Relaxed structures from a DFT study of Rh3P2 (P-4m2)

They can include metastable forms and reference structures, such as a clean host or a free molecule. Learned potentials proposed many of the starting structures, and made any amorphous part.

A crystal (2 P and 3 Rh atoms), relaxed in rev-vdW-DF2:
5
Lattice="3.3494 0 0 0 3.3494 0 0 0 6.2442" pbc="T T T"
Rh 0 0 0
P 1.675 0 1.596
Rh 0 1.675 2.3
Rh 1.675 0 3.944
P 0 1.675 4.648
